Relaxed crystal structures

Cu2TaNbO6 (C2/m), relaxed in r2SCAN+U:
{"group": "C2/m", "cell": {"a": 9.52, "b": 8.516, "c": 6.773, "beta": 90.89}, "sites": [["Cu", "4g", 0, 0.1561, 0], ["Cu", "4i", 0.2212, 0, 0.2054], ["Ta", "4h", 0, 0.1994, 0.5], ["Nb", "4i", 0.2547, 0, 0.7313], ["O", "4i", 0.1274, 0, 0.4425], ["O", "4i", 0.321, 0, 0.9795], ["O", "8j", 0.0972, 0.1634, 0.7592], ["O", "8j", 0.1307, 0.3379, 0.3912]]}

LiCu3Ti2O6 (C2/m), relaxed in r2SCAN+U:
{"group": "C2/m", "cell": {"a": 5.191, "b": 8.973, "c": 6.001, "beta": 106.84}, "sites": [["Li", "2a", 0, 0, 0], ["Ti", "4g", 0, 0.3333, 0], ["Cu", "2d", 0.5, 0, 0.5], ["Cu", "4h", 0, 0.1715, 0.5], ["O", "4i", 0.4195, 0, 0.1802], ["O", "8j", 0.3811, 0.3217, 0.1792]]}

LiCu3HfTiO6 (C2), relaxed in r2SCAN+U:
{"group": "C2", "cell": {"a": 5.367, "b": 9.281, "c": 6.039, "beta": 107.35}, "sites": [["Li", "2a", 0, 0, 0], ["Ti", "2a", 0, 0.3331, 0], ["Hf", "2a", 0, 0.6666, 0], ["Cu", "2b", 0, 0.4897, 0.5], ["Cu", "2b", 0, 0.1767, 0.5], ["Cu", "2b", 0, 0.8337, 0.5], ["O", "4c", 0.4168, 0.9923, 0.1815], ["O", "4c", 0.3723, 0.3269, 0.1809], ["O", "4c", 0.3945, 0.6803, 0.1805]]}

LiCu3Hf2O6 (C2/m), relaxed in r2SCAN+U:
{"group": "C2/m", "cell": {"a": 5.551, "b": 9.588, "c": 6.081, "beta": 107.8}, "sites": [["Li", "2a", 0, 0, 0], ["Hf", "4g", 0, 0.3331, 0], ["Cu", "2d", 0.5, 0, 0.5], ["Cu", "4h", 0, 0.1711, 0.5], ["O", "4i", 0.4157, 0, 0.1831], ["O", "8j", 0.3845, 0.3243, 0.182]]}

Cu2TaNbO6 (C2), relaxed in r2SCAN+U:
{"group": "C2", "cell": {"a": 5.385, "b": 9.48, "c": 6.308, "beta": 109.35}, "sites": [["Nb", "2a", 0, 0.337, 0], ["Ta", "2a", 0, 0.6519, 0], ["Cu", "2b", 0, 0.1987, 0.5], ["Cu", "2b", 0, 0.7881, 0.5], ["O", "4c", 0.4681, -0.0065, 0.1853], ["O", "4c", 0.3619, 0.2864, 0.1902], ["O", "4c", 0.3608, 0.7001, 0.1908]]}
